Relaxed structures from a DFT study of an adlayer of CHC on Si-terminated IrSi(011) (axes b < a < c)

They can include metastable forms and reference structures, such as a clean host or a free molecule. Learned potentials proposed many of the starting structures, and made any amorphous part.

A slab (C38H19Ir48Si48), relaxed in rev-vdW-DF2 with the first 48 atoms held:
153
Lattice="13.176 0 0 -5.5698 11.9409 0 0 0 25" pbc="T T F"
Si 6.923 2.416 6
Si -0.296 2.818 6
Si 2.237 5.401 6
Si 8.194 5.803 6
Si -2.449 8.386 6
Si 3.507 8.788 6
Si 6.04 11.371 6
Si -1.179 11.774 6
Ir 0.398 0.6 6.788
Ir 4.62 2.107 6.788
Ir 8.888 3.585 6.788
Ir -0.066 5.092 6.788
Ir 4.201 6.571 6.788
Ir 8.423 8.078 6.788
Ir -0.485 9.556 6.788
Ir 3.737 11.063 6.788
Ir 6.696 0.194 7.05
Ir 10.963 1.672 7.05
Ir 2.009 3.179 7.05
Ir 6.277 4.657 7.05
Ir -2.677 6.164 7.05
Ir 1.59 7.643 7.05
Ir 5.812 9.15 7.05
Ir -3.096 10.628 7.05
Si 2.703 0.961 7.837
Si 8.66 1.364 7.837
Si 11.193 3.947 7.837
Si 3.973 4.349 7.837
Si 6.506 6.932 7.837
Si -0.713 7.334 7.837
Si 1.82 9.917 7.837
Si 7.777 10.319 7.837
Si 12.434 0.724 8.916
Si 5.215 1.126 8.916
Si 7.747 3.709 8.916
Si 0.528 4.111 8.916
Si 3.061 6.694 8.916
Si 9.018 7.096 8.916
Si -1.625 9.68 8.916
Si 4.331 10.082 8.916
Ir 10.131 0.415 9.704
Ir 1.222 1.894 9.704
Ir 5.444 3.401 9.704
Ir 9.712 4.879 9.704
Ir 0.758 6.386 9.704
Ir 5.025 7.864 9.704
Ir -3.929 9.371 9.704
Ir 0.339 10.849 9.704
Ir 11.746 2.933 9.928
Ir 2.823 4.489 9.937
Ir 2.442 8.91 9.912
Ir 7.495 1.447 10.02
Ir 7.12 5.936 9.957
Ir -1.847 7.485 9.99
Ir 6.636 10.48 9.99
Ir -2.257 11.904 10.045
Si 3.5 2.272 10.625
Si 7.297 8.301 10.638
Si 0.173 8.635 10.647
Si 9.493 2.571 10.72
Si -1.132 5.207 10.697
Si 4.834 5.676 10.696
Si -4.545 11.607 10.847
Si 2.524 11.208 10.961
Si -0.159 2.139 11.805
Si 5.954 2.252 11.76
Si 8.475 4.827 11.844
Si 4.075 8.497 11.761
Si 5.145 11.504 11.786
Si 1.234 5.437 11.85
Si -3.434 8.251 11.87
Si -0.535 10.859 11.929
Ir -2.62 5.891 12.346
Ir 2.002 3.087 12.358
Ir 6.019 4.586 12.506
Ir 7.764 7.005 12.495
Ir 1.719 7.728 12.503
Ir 3.45 5.537 12.567
Ir 4.077 1.068 12.685
Ir 8.054 2.626 12.747
Ir 10.824 2.846 12.724
Ir -0.933 8.626 12.74
Ir 6.058 9.406 12.743
C 11.418 0.819 12.933
Ir -3.071 10.44 12.911
Ir 0.119 0.054 12.973
Ir 3.392 10.532 13.051
Ir 6.765 0.151 13.24
Ir -0.313 4.417 13.25
C 3.714 7.41 13.178
Si 4.164 3.454 13.549
C 1.063 1.761 13.817
C 7.411 8.473 13.99
C 0.717 8.693 14.015
C 10.751 1.236 14.113
Si 2.319 0.507 14.24
Si 8.951 0.714 14.22
C -1.976 5.298 14.215
C -1.635 9.889 14.178
C 5.062 1.173 14.345
C 0.828 3.086 14.258
C 4.15 6.664 14.298
C -1.868 6.753 14.261
C 5.002 9.664 14.349
C 8.114 3.501 14.389
Si 5.895 5.979 14.491
C 7.306 7.21 14.609
C 1.176 7.481 14.582
Si -4.528 9.714 14.626
Si -0.114 6.212 14.769
Si 0.817 10.357 14.813
Si 10.454 3.809 14.935
H -2.599 7.305 14.858
H 11.334 1.368 15.028
C 6.024 1.198 15.156
H 1.334 3.391 15.18
H 3.503 6.533 15.174
C 3.774 3.564 15.327
H 1.992 7.554 15.311
C 4.161 9.847 15.255
C -1.004 10.311 15.256
C 8.669 4.033 15.441
H 8.075 6.95 15.351
C 7.558 10.944 15.479
C 2.476 0.456 16.069
C 8.83 0.828 16.066
H 6.556 1.412 16.07
C -3.742 8.932 16.111
H -1.45 10.859 16.086
H 3.687 9.901 16.218
C 6.786 11.518 16.231
H 8.251 4.472 16.345
C 5.973 5.412 16.257
C 11.41 3.213 16.382
C 3.358 3.717 16.461
C 1.471 10.192 16.536
C -0.131 5.979 16.597
H 11.639 0.096 16.84
C -3.293 8.367 17.092
C 2.575 0.516 17.28
C 8.869 0.994 17.272
C -1.092 2.781 17.299
H 3.013 3.865 17.465
C 6.131 5.284 17.458
C 1.659 9.895 17.702
C -0.01 6.026 17.808
H -2.844 7.861 17.924
H -0.466 2.416 18.089
H 2.667 0.534 18.348
H 8.889 1.134 18.334
H 6.24 5.138 18.514
H 1.851 9.649 18.727
H 0.066 6.039 18.877

A slab (C38H19Ir48Si48), relaxed in rev-vdW-DF2 with the first 48 atoms held:
153
Lattice="13.176 0 0 -5.5698 11.9409 0 0 0 25" pbc="T T F"
Si 6.923 2.416 6
Si -0.296 2.818 6
Si 2.237 5.401 6
Si 8.194 5.803 6
Si -2.449 8.386 6
Si 3.507 8.788 6
Si 6.04 11.371 6
Si -1.179 11.774 6
Ir 0.398 0.6 6.788
Ir 4.62 2.107 6.788
Ir 8.888 3.585 6.788
Ir -0.066 5.092 6.788
Ir 4.201 6.571 6.788
Ir 8.423 8.078 6.788
Ir -0.485 9.556 6.788
Ir 3.737 11.063 6.788
Ir 6.696 0.194 7.05
Ir 10.963 1.672 7.05
Ir 2.009 3.179 7.05
Ir 6.277 4.657 7.05
Ir -2.677 6.164 7.05
Ir 1.59 7.643 7.05
Ir 5.812 9.15 7.05
Ir -3.096 10.628 7.05
Si 2.703 0.961 7.837
Si 8.66 1.364 7.837
Si 11.193 3.947 7.837
Si 3.973 4.349 7.837
Si 6.506 6.932 7.837
Si -0.713 7.334 7.837
Si 1.82 9.917 7.837
Si 7.777 10.319 7.837
Si 12.434 0.724 8.916
Si 5.215 1.126 8.916
Si 7.747 3.709 8.916
Si 0.528 4.111 8.916
Si 3.061 6.694 8.916
Si 9.018 7.096 8.916
Si -1.625 9.68 8.916
Si 4.331 10.082 8.916
Ir 10.131 0.415 9.704
Ir 1.222 1.894 9.704
Ir 5.444 3.401 9.704
Ir 9.712 4.879 9.704
Ir 0.758 6.386 9.704
Ir 5.025 7.864 9.704
Ir -3.929 9.371 9.704
Ir 0.339 10.849 9.704
Ir 7.483 1.425 9.861
Ir 11.752 2.938 9.854
Ir 2.832 4.483 9.942
Ir 2.451 8.918 9.929
Ir 7.108 5.95 10.015
Ir -1.865 7.472 9.988
Ir 6.638 10.478 9.986
Ir -2.263 11.923 10.069
Si 7.292 8.316 10.634
Si 0.166 8.619 10.622
Si 3.538 2.273 10.696
Si 9.321 2.64 10.714
Si 4.806 5.676 10.692
Si -1.165 5.188 10.776
Si 2.705 11.147 10.898
Si -4.524 11.546 10.918
Si 4.072 8.479 11.749
Si -0.009 1.959 11.754
Si 6.093 2.369 11.758
Si 8.482 4.938 11.834
Si -0.739 10.894 11.832
Si 5.212 11.469 11.815
Si 1.177 5.375 11.869
Si -3.461 8.413 11.869
Ir 6.769 0.173 12.443
Ir 10.912 2.324 12.379
Ir 1.973 3.127 12.36
Ir -2.709 6.128 12.469
Ir 7.761 7.114 12.527
Ir 1.587 7.625 12.475
Ir 3.447 5.57 12.575
Ir 6.107 4.682 12.677
Ir -0.928 8.702 12.695
Ir 4.201 1.192 12.831
Ir 6.043 9.414 12.763
Ir -2.975 10.553 12.94
Ir 8.223 2.837 12.993
Ir -0.523 4.322 13.138
Ir -5.403 11.894 13.127
C 11.474 0.546 13.237
C 3.538 7.496 13.181
Ir 3.367 10.476 13.298
Si 4.098 3.473 13.575
C 1.037 1.771 13.837
Si 10.312 4.081 13.809
C 0.612 8.649 14.016
C 7.472 8.563 14.013
Si 8.925 0.788 14.177
C 0.7 3.091 14.222
C -2.401 6.661 14.229
Si 2.409 0.644 14.264
C 10.743 1.174 14.253
C 6.706 3.748 14.276
C 4.029 6.773 14.301
C 5.064 9.604 14.406
C -1.738 9.79 14.377
C 0.552 11.812 14.38
C 5.205 0.803 14.624
Si 5.799 6.248 14.591
C 0.939 7.366 14.556
Si -4.503 9.84 14.629
C 7.276 7.343 14.684
Si 1.411 10.229 14.697
Si -0.197 5.898 14.865
H 11.26 1.613 15.114
H 1.213 3.455 15.121
C 7.176 3.013 15.169
H 3.382 6.586 15.169
H 1.775 7.381 15.273
C 4.22 9.775 15.321
C 7.509 11.193 15.295
C 3.821 3.573 15.371
C -1.86 6.756 15.388
H 8.04 7.024 15.408
H 4.938 1.277 15.572
C 10.065 4.059 15.618
C -1.404 9.788 15.573
C 8.541 0.628 15.988
C 2.566 0.457 16.083
H 7.42 2.595 16.126
C 6.85 11.652 16.224
C 5.855 5.673 16.347
C -4.009 9.169 16.293
H 3.82 9.801 16.319
H -2.119 7.17 16.355
C 3.493 3.593 16.542
C 0.309 5.273 16.533
C 1.485 9.766 16.5
H -1.125 9.775 16.606
C 9.902 3.94 16.819
H 11.812 0.127 17.005
C 8.456 0.557 17.203
C 2.693 0.363 17.289
C -3.993 8.641 17.391
C 6.045 5.56 17.544
H 3.216 3.638 17.574
C 1.495 9.31 17.631
C 0.525 4.906 17.675
H 9.763 3.848 17.877
H 8.34 0.449 18.262
H 2.788 0.253 18.35
H 9.217 8.18 18.358
H 6.182 5.422 18.597
H 1.504 8.908 18.624
H 0.723 4.565 18.671

A slab (C38H19Ir48Si48), relaxed in rev-vdW-DF2 with the first 48 atoms held:
153
Lattice="13.176 0 0 -5.5698 11.9409 0 0 0 25" pbc="T T F"
Si 6.923 2.416 6
Si -0.296 2.818 6
Si 2.237 5.401 6
Si 8.194 5.803 6
Si -2.449 8.386 6
Si 3.507 8.788 6
Si 6.04 11.371 6
Si -1.179 11.774 6
Ir 0.398 0.6 6.788
Ir 4.62 2.107 6.788
Ir 8.888 3.585 6.788
Ir -0.066 5.092 6.788
Ir 4.201 6.571 6.788
Ir 8.423 8.078 6.788
Ir -0.485 9.556 6.788
Ir 3.737 11.063 6.788
Ir 6.696 0.194 7.05
Ir 10.963 1.672 7.05
Ir 2.009 3.179 7.05
Ir 6.277 4.657 7.05
Ir -2.677 6.164 7.05
Ir 1.59 7.643 7.05
Ir 5.812 9.15 7.05
Ir -3.096 10.628 7.05
Si 2.703 0.961 7.837
Si 8.66 1.364 7.837
Si 11.193 3.947 7.837
Si 3.973 4.349 7.837
Si 6.506 6.932 7.837
Si -0.713 7.334 7.837
Si 1.82 9.917 7.837
Si 7.777 10.319 7.837
Si 12.434 0.724 8.916
Si 5.215 1.126 8.916
Si 7.747 3.709 8.916
Si 0.528 4.111 8.916
Si 3.061 6.694 8.916
Si 9.018 7.096 8.916
Si -1.625 9.68 8.916
Si 4.331 10.082 8.916
Ir 10.131 0.415 9.704
Ir 1.222 1.894 9.704
Ir 5.444 3.401 9.704
Ir 9.712 4.879 9.704
Ir 0.758 6.386 9.704
Ir 5.025 7.864 9.704
Ir -3.929 9.371 9.704
Ir 0.339 10.849 9.704
Ir 7.497 1.446 9.879
Ir 11.74 2.932 9.886
Ir 2.831 4.485 9.946
Ir -1.87 7.483 9.93
Ir 2.449 8.917 9.917
Ir 7.122 5.946 10.028
Ir 6.637 10.474 9.98
Ir -2.264 11.925 10.079
Si 7.298 8.311 10.645
Si 0.155 8.623 10.609
Si 3.522 2.281 10.692
Si -1.168 5.2 10.733
Si 4.82 5.673 10.691
Si 9.35 2.637 10.753
Si 2.695 11.154 10.886
Si -4.535 11.559 10.911
Si 4.074 8.476 11.741
Si -0.04 1.973 11.754
Si 6.044 2.372 11.75
Si -0.755 10.893 11.829
Si 5.191 11.464 11.798
Si 8.602 4.962 11.903
Si 1.175 5.387 11.884
Si -3.456 8.401 11.886
Ir 6.74 0.185 12.418
Ir 1.94 3.135 12.371
Ir -2.586 6.194 12.357
Ir 10.919 2.424 12.485
Ir 7.758 7.093 12.539
Ir 1.601 7.647 12.456
Ir 3.449 5.574 12.568
Ir 6.118 4.686 12.681
Ir -0.905 8.707 12.679
Ir 4.163 1.2 12.827
Ir 6.031 9.425 12.756
Ir -2.983 10.552 12.948
Ir 8.198 2.825 13.06
Ir -5.42 11.906 13.112
C 11.444 0.579 13.167
Ir -0.525 4.38 13.173
C 3.546 7.497 13.179
Ir 3.341 10.472 13.27
Si 4.079 3.48 13.578
C 1.007 1.794 13.854
C 7.461 8.569 13.994
C 0.638 8.74 13.981
C -2.29 5.093 14.078
Si 8.908 0.739 14.175
C 0.696 3.125 14.23
Si 2.371 0.65 14.267
C 10.744 1.13 14.267
C 6.619 3.727 14.292
C 4.022 6.775 14.303
Si 9.993 3.549 14.37
C 5.049 9.616 14.395
C -1.814 9.713 14.379
C 0.519 11.845 14.36
C -2.125 6.457 14.483
C 0.956 7.465 14.531
C 5.148 0.803 14.625
Si 5.789 6.25 14.588
Si -4.52 9.84 14.628
Si -0.305 6.134 14.739
C 7.265 7.348 14.666
Si 1.405 10.293 14.703
H 1.189 3.495 15.138
H -2.86 6.998 15.088
H 11.312 1.373 15.169
C 7.022 2.96 15.191
H 3.368 6.593 15.166
H 1.778 7.44 15.26
C 4.2 9.761 15.31
C 7.492 11.199 15.283
C 3.761 3.602 15.371
H 8.019 7.04 15.406
H 4.856 1.23 15.588
C -1.464 9.5 15.55
C 8.475 0.574 15.971
C 2.553 0.428 16.078
H 7.232 2.494 16.136
C 10.078 3.348 16.186
C 5.851 5.667 16.34
C -4.033 9.132 16.276
H 3.789 9.774 16.304
C 6.873 11.635 16.251
C 3.357 3.652 16.518
C -0.069 5.566 16.48
H -1.133 9.273 16.542
C 1.45 9.791 16.497
H 11.876 0.087 17.074
C 8.325 0.484 17.177
C 2.746 0.266 17.268
C 9.171 8.543 17.343
C 10.176 3.441 17.395
H 3.016 3.717 17.531
C 6.048 5.532 17.534
C 0.142 5.228 17.631
C 1.438 9.301 17.613
H 8.165 0.376 18.231
H 2.898 0.1 18.315
H 9.241 8.023 18.277
H 10.263 3.509 18.46
H 0.311 4.918 18.642
H 6.196 5.375 18.583
H 1.423 8.87 18.593

A slab (C40H20Ir48Si48), relaxed in rev-vdW-DF2 with the first 48 atoms held:
156
Lattice="13.176 0 0 -5.5698 11.9409 0 0 0 25" pbc="T T F"
Si 6.923 2.416 6
Si -0.296 2.818 6
Si 2.237 5.401 6
Si 8.194 5.803 6
Si -2.449 8.386 6
Si 3.507 8.788 6
Si 6.04 11.371 6
Si -1.179 11.774 6
Ir 0.398 0.6 6.788
Ir 4.62 2.107 6.788
Ir 8.888 3.585 6.788
Ir -0.066 5.092 6.788
Ir 4.201 6.571 6.788
Ir 8.423 8.078 6.788
Ir -0.485 9.556 6.788
Ir 3.737 11.063 6.788
Ir 6.696 0.194 7.05
Ir 10.963 1.672 7.05
Ir 2.009 3.179 7.05
Ir 6.277 4.657 7.05
Ir -2.677 6.164 7.05
Ir 1.59 7.643 7.05
Ir 5.812 9.15 7.05
Ir -3.096 10.628 7.05
Si 2.703 0.961 7.837
Si 8.66 1.364 7.837
Si 11.193 3.947 7.837
Si 3.973 4.349 7.837
Si 6.506 6.932 7.837
Si -0.713 7.334 7.837
Si 1.82 9.917 7.837
Si 7.777 10.319 7.837
Si 12.434 0.724 8.916
Si 5.215 1.126 8.916
Si 7.747 3.709 8.916
Si 0.528 4.111 8.916
Si 3.061 6.694 8.916
Si 9.018 7.096 8.916
Si -1.625 9.68 8.916
Si 4.331 10.082 8.916
Ir 10.131 0.415 9.704
Ir 1.222 1.894 9.704
Ir 5.444 3.401 9.704
Ir 9.712 4.879 9.704
Ir 0.758 6.386 9.704
Ir 5.025 7.864 9.704
Ir -3.929 9.371 9.704
Ir 0.339 10.849 9.704
Ir 11.77 2.949 9.941
Ir 2.427 8.922 9.891
Ir -2.251 11.896 9.924
Ir 2.853 4.491 10.004
Ir 7.125 5.983 9.988
Ir -1.837 7.434 10.036
Ir 7.502 1.488 10.079
Ir 6.647 10.492 10.072
Si 3.474 2.276 10.623
Si 9.518 2.607 10.719
Si 7.318 8.26 10.681
Si 0.159 8.629 10.669
Si -4.504 11.634 10.723
Si 4.811 5.678 10.759
Si 2.63 11.165 10.832
Si -1.181 5.193 10.928
Si 1.366 5.317 11.672
Si 5.802 2.28 11.818
Si 3.889 8.06 11.809
Si -3.293 8.29 11.809
Si -0.855 10.828 11.829
Si 5.058 11.438 11.779
Si -0.177 1.975 11.868
Si 8.671 4.922 11.859
Ir 1.615 7.831 12.422
Ir 3.918 1.07 12.546
Ir 1.801 2.894 12.525
Ir -3.225 10.588 12.504
Ir 6.241 5.022 12.561
Ir 6.583 0.065 12.703
Ir 10.899 2.896 12.727
Ir 8.03 7.147 12.714
Ir -1.143 8.6 12.747
Ir 5.862 9.091 12.722
Ir 7.365 11.592 12.708
Ir 8.067 2.64 12.78
C 11.212 0.808 12.924
Ir 3.454 5.691 12.876
Ir -2.584 5.932 13.035
Ir 3.323 10.41 13.022
Ir -0.242 4.646 13.167
C 6.17 3.2 13.386
C 1.444 6.002 13.486
Si 8.187 9.384 13.634
Si 1.047 9.781 13.689
C 2.542 1.599 13.97
Si 5.894 6.974 13.96
Si 8.801 0.654 14.1
C 10.589 1.277 14.098
C 1.093 3.444 14.27
C 9.261 6.758 14.407
C 1.053 6.989 14.404
C 5.014 9.714 14.358
C 3.67 2.199 14.519
C 8.484 3.345 14.495
C 5.778 4.007 14.462
C 3.952 6.717 14.497
Si -0.812 6.879 14.537
Si -3.568 11.853 14.463
C 5.971 0.226 14.553
C 0.059 0.269 14.571
Si 3.928 4.036 14.61
Si 10.587 4.175 14.658
C -1.535 8.955 14.659
H 11.112 1.403 15.053
H 1.715 7.328 15.204
H 4.25 1.654 15.279
H 6.456 4.218 15.289
C 4.31 10.123 15.3
C 0.66 3.883 15.353
C 8.789 4.012 15.515
C 8.07 9.446 15.462
C 1.188 9.605 15.527
C 9.281 6.927 15.637
C 3.742 7.265 15.588
C 5.691 0.293 15.742
C -0.083 0.759 15.697
C 6.406 6.758 15.741
C -1.784 9.171 15.842
C 8.509 0.74 15.935
H 3.871 10.419 16.232
C -3.007 11.744 16.226
C 11.219 3.638 16.309
C -1.005 6.518 16.344
H 0.516 4.247 16.35
C 3.494 4.339 16.386
H 8.577 4.325 16.523
H 3.717 7.74 16.546
C 7.805 9.584 16.642
H -0.082 1.159 16.691
H 9.288 7.133 16.685
C 1.427 9.373 16.699
H 5.508 0.298 16.793
C 6.523 6.433 16.91
H -1.96 9.312 16.885
C 8.606 0.85 17.146
C 11.35 3.091 17.391
C -2.761 11.938 17.403
C -0.893 6.377 17.55
C 3.282 4.394 17.584
H 1.58 9.203 17.746
H 7.587 9.707 17.683
H 6.634 6.168 17.942
H 8.619 0.956 18.211
H 11.492 2.628 18.347
H 3.057 0.148 18.434
H 3.083 4.463 18.634
H -0.84 6.216 18.607

A slab (C40H20Ir48Si48), relaxed in rev-vdW-DF2 with the first 48 atoms held:
156
Lattice="13.176 0 0 -5.5698 11.9409 0 0 0 25" pbc="T T F"
Si 6.923 2.416 6
Si -0.296 2.818 6
Si 2.237 5.401 6
Si 8.194 5.803 6
Si -2.449 8.386 6
Si 3.507 8.788 6
Si 6.04 11.371 6
Si -1.179 11.774 6
Ir 0.398 0.6 6.788
Ir 4.62 2.107 6.788
Ir 8.888 3.585 6.788
Ir -0.066 5.092 6.788
Ir 4.201 6.571 6.788
Ir 8.423 8.078 6.788
Ir -0.485 9.556 6.788
Ir 3.737 11.063 6.788
Ir 6.696 0.194 7.05
Ir 10.963 1.672 7.05
Ir 2.009 3.179 7.05
Ir 6.277 4.657 7.05
Ir -2.677 6.164 7.05
Ir 1.59 7.643 7.05
Ir 5.812 9.15 7.05
Ir -3.096 10.628 7.05
Si 2.703 0.961 7.837
Si 8.66 1.364 7.837
Si 11.193 3.947 7.837
Si 3.973 4.349 7.837
Si 6.506 6.932 7.837
Si -0.713 7.334 7.837
Si 1.82 9.917 7.837
Si 7.777 10.319 7.837
Si 12.434 0.724 8.916
Si 5.215 1.126 8.916
Si 7.747 3.709 8.916
Si 0.528 4.111 8.916
Si 3.061 6.694 8.916
Si 9.018 7.096 8.916
Si -1.625 9.68 8.916
Si 4.331 10.082 8.916
Ir 10.131 0.415 9.704
Ir 1.222 1.894 9.704
Ir 5.444 3.401 9.704
Ir 9.712 4.879 9.704
Ir 0.758 6.386 9.704
Ir 5.025 7.864 9.704
Ir -3.929 9.371 9.704
Ir 0.339 10.849 9.704
Ir 11.774 2.951 9.937
Ir 2.437 8.942 9.914
Ir 2.857 4.504 10.012
Ir 7.116 5.979 9.973
Ir -1.842 7.43 10.011
Ir -2.26 11.907 9.961
Ir 7.496 1.472 10.085
Ir 6.664 10.504 10.118
Si 3.464 2.298 10.637
Si 9.522 2.599 10.713
Si 7.309 8.264 10.692
Si 0.18 8.62 10.667
Si 4.809 5.687 10.771
Si -4.488 11.634 10.781
Si -1.141 5.191 10.891
Si 2.622 11.173 10.918
Si 1.4 5.358 11.69
Si 5.794 2.273 11.822
Si 8.635 4.947 11.834
Si 3.934 8.1 11.82
Si -3.354 8.358 11.776
Si -0.822 10.936 11.752
Si 5.105 11.487 11.803
Si -0.179 1.983 11.879
Ir 1.775 2.956 12.532
Ir 1.658 7.877 12.453
Ir 3.88 1.131 12.579
Ir 6.26 5.05 12.562
Ir -1.169 8.588 12.636
Ir 10.893 3 12.708
Ir 8.001 7.21 12.732
Ir 8.063 2.583 12.767
Ir 5.871 9.137 12.771
Ir -3.048 10.576 12.806
Ir 7.451 11.592 12.807
Ir 6.534 0.135 12.859
C 11.31 0.878 12.902
Ir 3.488 5.716 12.92
Ir -2.622 6.011 12.897
Ir 3.351 10.481 13.143
Ir -0.249 4.727 13.167
C 6.175 3.233 13.365
C 1.498 6.043 13.495
C -0.158 10.269 13.631
Si 8.214 9.392 13.728
C 2.495 1.677 14.007
Si 5.889 6.994 13.973
Si 8.914 0.711 14.148
C 10.676 1.382 14.064
C -1.496 10.052 14.116
Si 1.453 9.583 14.171
C 1.064 3.506 14.283
Si -0.785 6.923 14.328
C 8.502 3.339 14.446
C 9.339 6.782 14.37
C 1.071 6.997 14.44
C 5.09 9.744 14.419
C 3.661 2.227 14.538
C 5.804 4.016 14.463
C 3.959 6.756 14.543
Si 1.914 0.046 14.579
Si 3.958 4.057 14.635
Si 10.56 4.339 14.61
C -0.015 0.246 14.713
C 6.154 0.497 14.742
H 11.199 1.562 15.008
H -1.683 9.784 15.162
H 4.217 1.668 15.307
H 6.488 4.195 15.291
H 1.679 7.224 15.323
C 4.359 10.164 15.339
C 0.72 3.906 15.408
C 8.796 4.042 15.451
C 9.308 6.956 15.601
C 3.742 7.311 15.629
C 8.074 9.415 15.557
C 6.414 6.742 15.744
C -0.171 0.735 15.839
C 5.95 0.634 15.938
C 8.757 0.833 16.001
C 1.449 9.482 16.012
C -1.239 7.212 16.093
C 11.232 4.145 16.316
H 3.958 10.463 16.288
C -2.96 11.708 16.261
H 0.586 4.23 16.418
C 3.551 4.363 16.417
H 8.525 4.362 16.443
H 9.184 7.175 16.636
H 3.705 7.787 16.587
C 7.847 9.575 16.742
H -0.224 1.117 16.84
C 6.541 6.397 16.906
H 5.835 0.764 16.992
C 8.978 0.949 17.195
C 1.488 9.463 17.229
C -1.255 7.553 17.264
C -2.478 11.572 17.369
C -1.756 3.86 17.487
C 3.359 4.411 17.62
H 7.657 9.711 17.787
H 6.655 6.116 17.933
H 9.102 1.065 18.253
H -1.322 7.848 18.292
H 1.496 9.459 18.3
H -2.042 11.444 18.339
H -1.54 3.631 18.511
H 3.18 4.474 18.674

A slab (C40H20Ir48Si48), relaxed in rev-vdW-DF2 with the first 48 atoms held:
156
Lattice="13.176 0 0 -5.5698 11.9409 0 0 0 25" pbc="T T F"
Si 6.923 2.416 6
Si -0.296 2.818 6
Si 2.237 5.401 6
Si 8.194 5.803 6
Si -2.449 8.386 6
Si 3.507 8.788 6
Si 6.04 11.371 6
Si -1.179 11.774 6
Ir 0.398 0.6 6.788
Ir 4.62 2.107 6.788
Ir 8.888 3.585 6.788
Ir -0.066 5.092 6.788
Ir 4.201 6.571 6.788
Ir 8.423 8.078 6.788
Ir -0.485 9.556 6.788
Ir 3.737 11.063 6.788
Ir 6.696 0.194 7.05
Ir 10.963 1.672 7.05
Ir 2.009 3.179 7.05
Ir 6.277 4.657 7.05
Ir -2.677 6.164 7.05
Ir 1.59 7.643 7.05
Ir 5.812 9.15 7.05
Ir -3.096 10.628 7.05
Si 2.703 0.961 7.837
Si 8.66 1.364 7.837
Si 11.193 3.947 7.837
Si 3.973 4.349 7.837
Si 6.506 6.932 7.837
Si -0.713 7.334 7.837
Si 1.82 9.917 7.837
Si 7.777 10.319 7.837
Si 12.434 0.724 8.916
Si 5.215 1.126 8.916
Si 7.747 3.709 8.916
Si 0.528 4.111 8.916
Si 3.061 6.694 8.916
Si 9.018 7.096 8.916
Si -1.625 9.68 8.916
Si 4.331 10.082 8.916
Ir 10.131 0.415 9.704
Ir 1.222 1.894 9.704
Ir 5.444 3.401 9.704
Ir 9.712 4.879 9.704
Ir 0.758 6.386 9.704
Ir 5.025 7.864 9.704
Ir -3.929 9.371 9.704
Ir 0.339 10.849 9.704
Ir 11.782 2.964 9.918
Ir 7.096 5.945 9.921
Ir -2.266 11.91 9.933
Ir 7.539 1.562 10.047
Ir 2.861 4.462 10.009
Ir 2.452 8.965 9.973
Ir -1.833 7.462 10.086
Ir 6.651 10.47 10.094
Si 3.545 2.224 10.702
Si 9.534 2.693 10.738
Si 0.159 8.631 10.665
Si 2.623 11.271 10.668
Si 4.835 5.628 10.759
Si 7.306 8.199 10.811
Si -4.535 11.628 10.768
Si -1.198 5.203 10.885
Si 1.348 5.278 11.644
Si 5.022 11.238 11.742
Si 0.04 2.03 11.803
Si 5.908 2.365 11.825
Si 8.673 5.108 11.84
Si 3.959 7.849 11.83
Si -0.882 10.871 11.772
Si -3.308 8.409 11.85
Ir 1.525 7.705 12.409
Ir -3.221 10.717 12.549
Ir 6.755 0.063 12.551
Ir 10.973 2.137 12.594
Ir 1.988 2.935 12.566
Ir 6.287 5.125 12.604
Ir 3.22 9.928 12.609
Ir 4.114 1.125 12.829
Ir 8.155 2.788 12.787
Ir -1.108 8.714 12.758
Ir 3.417 5.637 12.892
Ir 8.09 7.279 12.899
Ir 5.919 9.03 12.918
Ir 7.296 11.661 12.86
Ir -0.317 4.412 13.015
Ir -2.528 6.106 13.002
C 10.953 0.245 13.269
C 6.249 3.283 13.401
C 1.301 5.896 13.448
Si 0.989 9.768 13.579
Si 8.229 9.501 13.715
C 2.558 1.659 14.073
Si 10.615 3.955 14.089
Si 5.894 6.965 14.075
C 5.468 0.145 14.168
Si 8.367 0.83 14.171
C 10.235 0.845 14.297
C 1.104 3.447 14.277
C 4.215 9.892 14.261
C 0.917 6.886 14.366
C 8.671 3.577 14.537
C 5.807 4.055 14.486
C 9.476 6.632 14.537
C 3.872 6.692 14.496
Si -3.645 11.937 14.512
Si -0.942 6.91 14.629
C -0.026 0.339 14.734
C 3.672 2.24 14.709
Si 3.959 4.071 14.681
C -1.516 8.885 14.708
C 5.254 9.679 14.954
H 1.598 7.2 15.164
H 10.692 1.052 15.27
H 6.491 4.269 15.315
C -0.257 11.698 15.343
C 0.726 3.76 15.413
C 1.306 9.667 15.399
C 3.694 7.317 15.549
H 4.136 1.731 15.561
C 8.251 9.504 15.557
C 8.454 3.965 15.693
C 11.109 3.541 15.842
C 9.249 6.71 15.751
H 5.856 9.747 15.848
C -0.14 0.747 15.894
C 6.32 6.764 15.88
C -1.744 9.029 15.91
C 7.914 0.859 15.963
C -3.033 11.776 16.27
H 0.462 4.124 16.383
C 3.526 4.436 16.447
C -1.028 6.392 16.41
H -0.475 11.463 16.359
H 3.669 7.86 16.47
C 1.624 9.493 16.563
H 8.409 4.293 16.71
H 8.974 6.928 16.757
C 8.115 9.517 16.767
H -0.103 1.126 16.894
C 11.21 3.101 16.975
H -1.966 9.104 16.953
C 6.382 6.519 17.072
C 7.818 0.917 17.176
C 2.831 0 17.441
C 3.275 4.507 17.638
C -0.837 6.218 17.601
H 1.876 9.397 17.6
H 8.039 9.539 17.836
H 11.302 2.758 17.986
H 6.435 6.301 18.12
H 7.691 0.968 18.238
H 3.106 0.131 18.468
H -0.71 6.028 18.648
H 3.046 4.6 18.68
